Relaxed surfaces of Te5Ge2Bi4 (R-3m)

Miller indices refer to the conventional cell with roughly a = 4.3 Å, c = 63.9 Å. A slab's termination, or an adsorbate's site, needn't be the most stable one. Unless it was free, the lattice is the bulk crystal's, which may come from another functional.

A (12-38) slab (32 Bi, 16 Ge and 40 Te atoms), relaxed in r2SCAN+D4 with the first 33 atoms held:
88
Lattice="11.5164 0 0 3.2904 21.8226 0 0 0 25.6984" pbc="T T F"
Te 9.871 20.83 10.825
Ge 12.339 19.105 11.002
Te 3.29 17.407 11.184
Bi 5.758 15.28 11.29
Bi 10.694 10.667 11.439
Te 8.226 13.475 11.453
Te 4.113 6.115 11.599
Bi 1.645 8.923 11.613
Bi 6.581 4.31 11.762
Te 9.049 2.183 11.868
Ge 11.516 0.485 12.05
Te 5.758 20.582 12.228
Ge 8.226 18.857 12.405
Te 10.694 17.159 12.587
Bi 13.162 15.032 12.693
Bi 6.581 10.419 12.842
Te 4.113 13.227 12.856
Te 11.516 5.867 13.002
Bi 9.049 8.675 13.016
Bi 2.468 4.062 13.165
Te 4.936 1.935 13.271
Ge 7.403 0.237 13.453
Te 13.162 20.334 13.631
Ge 4.113 18.609 13.808
Te 6.581 16.911 13.99
Bi 9.049 14.784 14.096
Bi 2.468 10.171 14.245
Te 11.516 12.979 14.259
Te 7.403 5.619 14.405
Bi 4.936 8.427 14.419
Bi 9.871 3.814 14.568
Te 0.823 1.687 14.674
Ge 6.581 21.811 14.856
Te 4.935 6.865 7.321
Bi 11.595 11.473 7.5
Bi 7.232 5.1 7.707
Bi 2.204 9.462 7.694
Te 9.961 2.922 7.765
Ge 0.624 1.181 8.133
Te 6.593 21.286 8.077
Te 11.537 17.967 8.516
Te 12.314 6.751 8.585
Ge 9.097 19.499 8.569
Bi 9.677 9.565 8.747
Bi 7.327 11.383 8.714
Te 5.02 14.152 8.651
Bi 2.595 15.735 8.769
Te 5.877 2.826 8.927
Bi 3.233 5.113 8.897
Ge 8.374 1.268 9.313
Te 14.081 21.077 9.524
Ge 5.096 19.603 9.685
Te 7.482 17.65 9.783
Bi 3.331 10.956 10.031
Te 12.345 13.657 9.952
Bi 9.999 15.823 10.028
Bi 5.824 9.238 10.103
Bi 10.737 4.623 10.21
Te 8.224 6.391 10.196
Ge 3.944 0.57 10.414
Te 1.607 2.422 10.434
Te 9.109 20.07 14.932
Te 2.537 16.584 15.335
Ge 11.691 18.524 15.378
Bi 12.403 7.948 15.585
Bi 10.046 9.814 15.712
Te 7.444 12.502 15.671
Bi 4.917 14.354 15.653
Bi 5.612 3.236 15.856
Te 3.246 5.281 15.886
Te 8.172 1.408 16.039
Ge 13.851 21.308 16.168
Te 4.853 19.823 16.327
Ge 7.286 17.758 16.568
Bi 8.194 7.788 16.9
Bi 6.01 9.755 16.91
Bi 12.438 13.988 16.934
Te 9.704 16.207 16.965
Te 10.578 4.926 17.199
Te 3.336 12.381 17.16
Ge 9.848 21.376 17.231
Te 4.111 1.08 17.332
Bi 1.501 3.384 17.257
Ge 3.504 17.817 17.616
Te 12.345 19.581 17.735
Te 5.701 16.157 18.102
Bi 8.452 13.863 18.157
Te 10.792 12.175 18.502

A (12-38) slab (32 Bi, 16 Ge and 40 Te atoms), relaxed in r2SCAN+D4 with the first 33 atoms held:
88
Lattice="11.5164 0 0 3.2904 21.8226 0 0 0 25.6984" pbc="T T F"
Te 9.871 20.83 10.825
Ge 12.339 19.105 11.002
Te 3.29 17.407 11.184
Bi 5.758 15.28 11.29
Bi 10.694 10.667 11.439
Te 8.226 13.475 11.453
Te 4.113 6.115 11.599
Bi 1.645 8.923 11.613
Bi 6.581 4.31 11.762
Te 9.049 2.183 11.868
Ge 11.516 0.485 12.05
Te 5.758 20.582 12.228
Ge 8.226 18.857 12.405
Te 10.694 17.159 12.587
Bi 13.162 15.032 12.693
Bi 6.581 10.419 12.842
Te 4.113 13.227 12.856
Te 11.516 5.867 13.002
Bi 9.049 8.675 13.016
Bi 2.468 4.062 13.165
Te 4.936 1.935 13.271
Ge 7.403 0.237 13.453
Te 13.162 20.334 13.631
Ge 4.113 18.609 13.808
Te 6.581 16.911 13.99
Bi 9.049 14.784 14.096
Bi 2.468 10.171 14.245
Te 11.516 12.979 14.259
Te 7.403 5.619 14.405
Bi 4.936 8.427 14.419
Bi 9.871 3.814 14.568
Te 0.823 1.687 14.674
Ge 6.581 21.811 14.856
Te 4.921 6.887 7.326
Bi 11.61 11.59 7.49
Bi 2.254 9.582 7.61
Bi 7.208 5.105 7.695
Te 9.948 2.93 7.779
Te 6.581 21.295 8.085
Ge 0.626 1.19 8.154
Te 11.538 17.973 8.51
Te 12.337 6.895 8.629
Te 5.017 14.181 8.645
Ge 9.087 19.508 8.57
Bi 9.7 9.655 8.737
Bi 2.581 15.746 8.746
Bi 7.351 11.489 8.778
Te 5.87 2.832 8.941
Bi 3.186 5.178 8.902
Ge 8.334 1.285 9.323
Te 14.078 21.084 9.538
Ge 5.068 19.619 9.684
Te 7.478 17.66 9.793
Te 12.326 13.667 9.937
Bi 3.319 10.969 10.043
Bi 9.98 15.846 10.014
Bi 10.757 4.661 10.144
Bi 5.836 9.293 10.089
Te 8.228 6.375 10.181
Ge 3.94 0.578 10.427
Te 1.603 2.425 10.45
Te 9.105 20.073 14.931
Te 2.534 16.593 15.333
Ge 11.676 18.515 15.384
Bi 12.385 7.89 15.478
Bi 4.917 14.359 15.648
Bi 10.029 9.736 15.71
Te 7.436 12.536 15.686
Bi 5.627 3.207 15.871
Te 3.265 5.228 15.898
Te 8.181 1.394 16.031
Ge 13.858 21.288 16.171
Te 4.855 19.82 16.321
Ge 7.302 17.766 16.559
Bi 8.18 7.705 16.906
Bi 6.025 9.716 16.907
Bi 12.449 13.991 16.928
Te 9.727 16.231 16.94
Bi 1.506 3.323 17.243
Te 10.594 4.898 17.205
Te 3.34 12.378 17.156
Ge 9.869 21.354 17.23
Te 4.113 1.064 17.343
Ge 3.519 17.811 17.621
Te 12.349 19.574 17.743
Te 5.717 16.161 18.093
Bi 8.457 13.901 18.164
Te 10.79 12.206 18.512
